Relaxed structures: I-42d AgAlTe2(110) on P63/mmc TlInS2(10-10)

2 cells of AgAlTe2(110) on 2 of TlInS2(10-10), with [1-1-1] along [1-210]; the film is strained by +4.9% and +1.0% in the plane and −2.1% along its normal. The learned potential PET-MAD placed the film on the substrate, for up to three pairs of terminations. DFT then relaxed up to 6 Å on each side of the interface, with the rest of the substrate held and the rest of the film rigid, and the same atoms of each slab alone.

The interface (18 Ag, 18 Al, 28 In, 56 S, 36 Te and 28 Tl atoms), relaxed in r2SCAN+rVV10:
184
Lattice="-7.6843 0 0 -3.8422 -14.8669 0 0 0 60.48" pbc="T T F"
Tl -7.677 -3.711 7.915
Tl -3.835 -3.711 7.915
S -5.757 -5.923 9.16
S -1.915 -5.923 9.16
S -5.761 -1.508 9.162
S -1.919 -1.508 9.162
In -7.68 -7.083 10.462
In -3.838 -7.083 10.462
In -7.682 -0.344 10.461
In -3.84 -0.344 10.461
S -9.606 -13.602 11.301
S -5.763 -13.602 11.301
S -9.604 -8.694 11.299
S -5.762 -8.694 11.299
Tl -5.76 -3.715 11.434
Tl -1.918 -3.715 11.434
Tl -7.676 -11.149 12.223
Tl -3.834 -11.149 12.223
S -7.682 -5.909 12.692
S -3.84 -5.909 12.692
S -7.685 -1.525 12.688
S -3.842 -1.525 12.688
In -9.604 -14.839 13.671
In -5.761 -14.839 13.671
In -9.603 -7.459 13.672
In -5.761 -7.459 13.672
S -7.684 -13.423 14.765
S -3.842 -13.423 14.765
S -7.684 -8.877 14.765
S -3.842 -8.877 14.765
Tl -7.684 -3.717 14.765
Tl -3.842 -3.717 14.765
Tl -9.605 -11.15 15.874
Tl -5.763 -11.15 15.874
S -5.763 -5.99 15.874
S -1.921 -5.99 15.874
S -5.763 -1.444 15.874
S -1.921 -1.444 15.874
In -7.684 -7.434 16.983
In -3.842 -7.434 16.983
In -3.842 0 16.983
In 0 0 16.983
S -9.605 -13.423 18.092
S -5.763 -13.423 18.092
S -9.605 -8.877 18.092
S -5.763 -8.877 18.092
Tl -5.763 -3.717 18.092
Tl -1.921 -3.717 18.092
Tl -7.684 -11.15 19.201
Tl -3.842 -11.15 19.201
S -7.684 -5.99 19.201
S -3.842 -5.99 19.201
S -7.684 -1.444 19.201
S -3.842 -1.444 19.201
In -5.763 -7.434 20.31
In -1.921 -7.434 20.31
In -5.763 0 20.31
In -1.921 0 20.31
S -7.684 -13.423 21.419
S -3.842 -13.423 21.419
S -7.684 -8.877 21.419
S -3.842 -8.877 21.419
Tl -7.684 -3.717 21.419
Tl -3.842 -3.717 21.419
Tl -9.605 -11.15 22.529
Tl -5.763 -11.15 22.529
S -5.763 -5.99 22.529
S -1.921 -5.99 22.529
S -5.763 -1.444 22.529
S -1.921 -1.444 22.529
In -7.684 -7.434 23.638
In -3.842 -7.434 23.638
In -3.842 0 23.638
In 0 0 23.638
S -9.605 -13.423 24.747
S -5.763 -13.423 24.747
S -9.605 -8.877 24.747
S -5.763 -8.877 24.747
Tl -5.763 -3.717 24.747
Tl -1.921 -3.717 24.747
Tl -7.684 -11.15 25.856
Tl -3.842 -11.15 25.856
S -7.684 -5.99 25.856
S -3.842 -5.99 25.856
S -7.684 -1.444 25.856
S -3.842 -1.444 25.856
In -9.597 -7.416 26.93
In -5.762 -0.004 26.939
In -5.8 -7.443 26.966
In -1.922 -0.021 26.953
S -7.69 -13.328 27.982
S -3.834 -13.324 27.987
S -3.88 -8.887 28.001
S -7.709 -8.937 28.079
Tl -7.582 -3.637 28.214
Tl -3.879 -3.648 28.243
S -1.823 -5.856 29.05
S -1.908 -1.452 29.139
S -5.76 -1.357 29.254
Tl -9.621 -11.233 29.432
Tl -5.77 -11.27 29.496
S -5.873 -6.143 29.51
In -3.73 -7.264 29.95
In -7.713 -14.699 30.149
In -3.816 -14.68 30.149
In -7.816 -7.684 30.311
S -5.781 -13.675 31.356
S -9.599 -13.543 31.482
S -2.249 -8.291 31.537
S -6.399 -9.06 32.069
Tl -3.718 -10.73 32.487
Tl -7.493 -12.181 33.263
Te -3.494 -2.006 33.891
Al -7.072 -8.597 34.183
Te -6.713 -5.936 34.394
Te -4.595 -13.556 34.749
Te -9.481 -9.525 34.707
Ag -4.304 -4.445 34.965
Al -1.478 -1.19 35.185
Ag -9.884 -12.17 35.28
Te -5.664 -9.708 36.297
Ag -4.408 -1.544 36.441
Al -7.736 -5.056 36.625
Te -7.349 -2.389 36.576
Te -2.626 -5.818 36.736
Al -5.751 -12.318 36.754
Te -8.151 -13.472 36.947
Ag -3.154 -8.591 36.957
Te -4.432 -13.24 38.843
Ag -6.654 -8.713 38.751
Te -6.412 -5.873 38.778
Ag -0.927 -1.213 38.817
Al -9.593 -12.404 38.907
Al -3.878 -5.013 38.892
Te -9.349 -9.753 38.994
Te -3.594 -2.355 38.98
Te -8.444 -13.477 41.001
Te -2.681 -6.044 41.001
Ag -5.811 -12.385 41.082
Al -2.881 -8.701 41.078
Ag -7.732 -4.951 41.082
Al -4.801 -1.268 41.078
Te -5.406 -9.557 41.158
Te -7.327 -2.123 41.158
Te -9.247 -9.555 43.194
Te -3.484 -2.122 43.194
Ag -9.65 -12.378 43.272
Al -6.721 -8.702 43.275
Ag -3.887 -4.944 43.272
Al -0.958 -1.269 43.275
Te -4.6 -13.478 43.352
Te -6.521 -6.045 43.352
Te -5.563 -9.761 45.389
Te -7.484 -2.327 45.389
Te -8.288 -13.274 45.546
Al -5.762 -12.418 45.466
Ag -2.929 -8.668 45.47
Te -2.525 -5.84 45.546
Al -7.683 -4.984 45.466
Ag -4.851 -1.234 45.47
Te -4.445 -13.272 47.582
Te -6.366 -5.838 47.582
Al -9.602 -12.419 47.663
Te -9.403 -9.761 47.74
Ag -6.769 -8.661 47.66
Al -3.839 -4.986 47.663
Te -3.639 -2.328 47.74
Ag -1.006 -1.228 47.66
Te -8.422 -13.474 49.754
Al -2.948 -8.686 49.836
Te -2.659 -6.041 49.754
Al -4.869 -1.252 49.836
Te -5.426 -9.69 49.937
Te -7.347 -2.257 49.937
Ag -5.63 -12.704 50.06
Ag -7.551 -5.27 50.06
Ag -10.296 -12.209 51.385
Al -7.057 -8.28 51.387
Ag -4.533 -4.776 51.385
Al -1.294 -0.846 51.387
Te -9.331 -9.48 51.959
Te -3.567 -2.047 51.959
Te -4.745 -13.52 52.554
Te -6.666 -6.086 52.554

The strained slab of I-42d AgAlTe2(110) alone (18 Ag, 18 Al and 36 Te atoms), relaxed in r2SCAN+rVV10:
72
Lattice="-7.6843 0 0 -3.8422 -14.8669 0 0 0 32" pbc="T T F"
Te -9.249 -9.396 6.733
Te -3.485 -1.963 6.732
Te -4.66 -13.392 7.311
Te -6.582 -5.958 7.311
Ag -9.924 -11.795 7.881
Al -7.207 -8.454 7.885
Ag -4.16 -4.361 7.881
Al -1.444 -1.021 7.885
Ag -2.547 -8.787 9.227
Ag -4.462 -1.351 9.227
Te -5.416 -9.695 9.303
Te -7.335 -2.262 9.303
Al -5.785 -12.343 9.419
Al -7.707 -4.909 9.42
Te -8.278 -13.295 9.522
Te -2.515 -5.862 9.522
Te -4.461 -13.239 11.536
Te -6.382 -5.805 11.536
Al -9.604 -12.42 11.618
Ag -6.714 -8.631 11.566
Al -3.841 -4.986 11.618
Ag -0.95 -1.198 11.565
Te -9.359 -9.755 11.7
Te -3.595 -2.321 11.701
Te -8.436 -13.46 13.729
Te -2.673 -6.027 13.729
Ag -5.803 -12.368 13.81
Al -2.872 -8.684 13.806
Ag -7.724 -4.934 13.81
Al -4.793 -1.251 13.806
Te -5.398 -9.54 13.886
Te -7.319 -2.106 13.886
Te -9.239 -9.538 15.922
Te -3.476 -2.104 15.922
Ag -9.642 -12.361 16
Al -6.712 -8.685 16.003
Ag -3.879 -4.927 16
Al -0.949 -1.252 16.003
Te -4.592 -13.461 16.08
Te -6.513 -6.028 16.08
Te -5.555 -9.744 18.117
Te -7.476 -2.31 18.117
Al -5.754 -12.401 18.194
Ag -2.921 -8.651 18.198
Al -7.675 -4.967 18.194
Ag -4.842 -1.217 18.198
Te -8.279 -13.256 18.274
Te -2.516 -5.823 18.274
Te -4.436 -13.255 20.31
Te -6.358 -5.821 20.31
Al -9.594 -12.402 20.39
Ag -6.761 -8.644 20.388
Al -3.831 -4.968 20.39
Ag -0.997 -1.211 20.388
Te -9.394 -9.744 20.468
Te -3.631 -2.311 20.468
Te -8.414 -13.457 22.482
Te -2.651 -6.024 22.482
Al -2.94 -8.669 22.564
Al -4.861 -1.235 22.564
Te -5.418 -9.673 22.665
Te -7.339 -2.24 22.665
Ag -5.622 -12.687 22.788
Ag -7.543 -5.253 22.788
Ag -10.288 -12.192 24.113
Al -7.049 -8.262 24.115
Ag -4.525 -4.759 24.113
Al -1.286 -0.829 24.115
Te -9.322 -9.463 24.687
Te -3.559 -2.03 24.687
Te -4.736 -13.502 25.282
Te -6.657 -6.069 25.282

The interface (18 Ag, 18 Al, 28 In, 56 S, 36 Te and 28 Tl atoms), relaxed in r2SCAN+rVV10:
184
Lattice="-7.6843 0 0 -3.8422 -14.8669 0 0 0 60.48" pbc="T T F"
S -7.671 -1.303 7.8
S -3.829 -1.303 7.8
In -5.752 -0.336 9.063
In -1.91 -0.336 9.063
Tl -7.677 -3.689 9.692
Tl -3.835 -3.689 9.692
S -7.693 -13.549 10.117
S -3.851 -13.549 10.117
Tl -9.606 -11.474 11.019
Tl -5.764 -11.474 11.019
S -5.756 -6.23 11.123
S -1.914 -6.23 11.123
S -5.766 -1.616 11.281
S -1.923 -1.616 11.281
In -7.686 -0.076 12.343
In -3.844 -0.076 12.343
In -7.68 -7.296 12.395
In -3.838 -7.296 12.395
Tl -5.76 -3.878 13.326
Tl -1.918 -3.878 13.326
S -9.609 -13.45 13.377
S -5.767 -13.45 13.377
S -9.607 -8.89 13.411
S -5.765 -8.89 13.411
Tl -7.684 -11.15 14.568
Tl -3.842 -11.15 14.568
S -7.684 -5.99 14.568
S -3.842 -5.99 14.568
S -7.684 -1.444 14.568
S -3.842 -1.444 14.568
In -5.763 -7.434 15.677
In -1.921 -7.434 15.677
In -5.763 0 15.677
In -1.921 0 15.677
S -7.684 -13.423 16.787
S -3.842 -13.423 16.787
S -7.684 -8.877 16.787
S -3.842 -8.877 16.787
Tl -7.684 -3.717 16.787
Tl -3.842 -3.717 16.787
Tl -9.605 -11.15 17.896
Tl -5.763 -11.15 17.896
S -5.763 -5.99 17.896
S -1.921 -5.99 17.896
S -5.763 -1.444 17.896
S -1.921 -1.444 17.896
In -7.684 -7.434 19.005
In -3.842 -7.434 19.005
In -3.842 0 19.005
In 0 0 19.005
S -9.605 -13.423 20.114
S -5.763 -13.423 20.114
S -9.605 -8.877 20.114
S -5.763 -8.877 20.114
Tl -5.763 -3.717 20.114
Tl -1.921 -3.717 20.114
Tl -7.684 -11.15 21.223
Tl -3.842 -11.15 21.223
S -7.684 -5.99 21.223
S -3.842 -5.99 21.223
S -7.684 -1.444 21.223
S -3.842 -1.444 21.223
In -5.763 -7.434 22.332
In -1.921 -7.434 22.332
In -5.763 0 22.332
In -1.921 0 22.332
S -7.684 -13.423 23.441
S -3.842 -13.423 23.441
S -7.684 -8.877 23.441
S -3.842 -8.877 23.441
Tl -7.684 -3.717 23.441
Tl -3.842 -3.717 23.441
Tl -9.605 -11.15 24.55
Tl -5.763 -11.15 24.55
S -5.763 -5.99 24.55
S -1.921 -5.99 24.55
S -5.763 -1.444 24.55
S -1.921 -1.444 24.55
In -7.684 -7.434 25.66
In -3.842 -7.434 25.66
In -3.842 0 25.66
In 0 0 25.66
S -9.614 -13.381 26.708
S -5.732 -13.383 26.697
S -5.728 -8.88 26.748
S -9.648 -8.871 26.755
Tl -5.764 -3.711 26.824
Tl -1.906 -3.709 26.836
Tl -7.659 -11.272 27.894
S -7.671 -5.963 27.873
S -3.856 -5.939 27.948
S -7.662 -1.439 27.923
S -3.835 -1.402 27.987
Tl -3.847 -11.159 28.121
In -9.564 -14.686 28.901
In -5.711 -14.711 28.88
In -5.762 -7.46 28.939
In -1.938 -7.443 28.944
S -7.703 -9.006 29.846
S -3.802 -13.727 30.243
S -7.587 -13.546 30.173
S -3.871 -8.85 30.193
Tl -3.856 -3.977 30.389
Tl -7.694 -3.799 30.678
S -1.841 -5.985 31.114
S -5.869 -6.022 31.198
Tl -9.522 -11.331 31.38
In -7.718 -7.696 31.951
Tl -5.662 -12.103 32.129
In -3.954 -7.453 32.336
S -9.474 -9.02 33.194
S -6.008 -9.044 33.312
Te -1.72 -0.464 33.887
Te -7.083 -3.81 34.519
Al -7.802 -9.331 34.642
Te -3.159 -6.23 34.635
Te -8.227 -11.932 34.791
Al -7.51 -1.367 35.285
Ag -5.76 -13.085 35.398
Ag -4.561 -4.091 35.398
Ag -4.792 -7.343 36.458
Ag -2.575 -0.97 36.487
Al -7.874 -5.096 36.699
Te -5.572 -0.381 36.712
Te -7.511 -7.728 36.759
Al -9.588 -12.59 36.918
Te -4.273 -11.423 36.926
Te -2.443 -3.782 37.243
Te -6.46 -4.214 38.834
Te -8.244 -11.585 38.945
Al -5.685 -12.345 38.965
Ag -8.726 -8.784 39.066
Te -3.642 -7.614 39.063
Al -3.915 -4.968 39.078
Ag -6.781 -1.405 39.059
Te -1.706 -0.148 39.058
Te -4.618 -11.313 41.131
Te -2.697 -3.88 41.131
Ag -9.669 -12.406 41.212
Al -4.817 -8.656 41.208
Ag -7.748 -4.973 41.212
Al -2.896 -1.223 41.208
Te -7.343 -7.801 41.288
Te -5.422 -0.367 41.288
Te -3.5 -7.802 43.324
Te -1.579 -0.369 43.324
Ag -5.824 -12.413 43.402
Al -8.658 -8.655 43.404
Ag -3.903 -4.979 43.402
Al -6.736 -1.222 43.404
Te -8.458 -11.313 43.482
Te -6.537 -3.879 43.482
Te -7.5 -7.597 45.519
Te -5.579 -0.163 45.519
Al -9.62 -12.373 45.596
Ag -4.866 -8.69 45.6
Al -7.699 -4.939 45.596
Ag -2.945 -1.256 45.6
Te -4.461 -11.517 45.676
Te -2.54 -4.084 45.676
Te -8.303 -11.519 47.712
Te -6.382 -4.086 47.712
Al -5.776 -12.372 47.792
Ag -8.706 -8.696 47.79
Al -3.855 -4.938 47.792
Ag -6.785 -1.263 47.79
Te -3.655 -7.596 47.87
Te -1.734 -0.163 47.87
Te -4.596 -11.317 49.884
Te -2.675 -3.883 49.884
Al -4.885 -8.672 49.966
Al -2.964 -1.238 49.966
Te -7.363 -7.667 50.067
Te -5.442 -0.234 50.067
Ag -9.488 -12.087 50.19
Ag -7.567 -4.654 50.19
Ag -6.47 -12.582 51.515
Al -8.994 -9.078 51.517
Ag -4.549 -5.148 51.515
Al -7.073 -1.644 51.517
Te -3.583 -7.877 52.089
Te -1.662 -0.444 52.089
Te -8.602 -11.271 52.684
Te -6.681 -3.838 52.684
